Relaxed structures: Fm-3m Au(111) on P63/mmc Pt2B(0001)

1 cell of Au(111) on 1 of Pt2B(0001), with [01-1] along [11-20]; the film is strained by +0.5% and +0.5% in the plane and −0.8% along its normal. The learned potential PET-MAD placed the film on the substrate, for up to three pairs of terminations. DFT then relaxed up to 6 Å on each side of the interface, with the rest of the substrate held and the rest of the film rigid, and the same atoms of each slab alone.

The interface (5 Au, 3 B and 6 Pt atoms), relaxed in r2SCAN+rVV10:
14
Lattice="2.9233 0 0 -1.4616 2.5316 0 0 0 38.4" pbc="T T F"
Pt 0.002 1.683 6.756
B 1.467 0.843 8.099
Pt 0.004 1.691 9.552
Pt 1.462 0.844 11.926
B 0 1.688 13.312
Pt 1.462 0.844 14.698
Pt 0.016 1.688 17.082
B 1.459 0.854 18.461
Pt 0.006 1.692 19.832
Au 0.016 0.003 22.169
Au 1.503 0.833 24.511
Au 0.076 1.657 26.833
Au -1.382 2.499 29.184
Au 1.541 0.813 31.589

The slab of P63/mmc Pt2B(0001) alone (3 B and 6 Pt atoms), relaxed in r2SCAN+rVV10:
9
Lattice="2.9233 0 0 -1.4616 2.5316 0 0 0 26.88" pbc="T T F"
Pt 0.002 1.683 6.888
B 1.467 0.843 8.23
Pt 0.004 1.691 9.683
Pt 1.462 0.844 12.057
B 0 1.688 13.443
Pt 1.462 0.844 14.829
Pt 0.02 1.679 17.196
B 1.469 0.842 18.655
Pt 0.025 1.676 20.01

The strained slab of Fm-3m Au(111) alone (5 Au atoms), relaxed in r2SCAN+rVV10:
5
Lattice="2.9233 0 0 -1.4616 2.5316 0 0 0 23.04" pbc="T T F"
Au 0 0.008 6.826
Au 1.457 0.857 9.19
Au 0.008 1.697 11.525
Au 0.011 0.008 13.875
Au 1.472 0.853 16.28
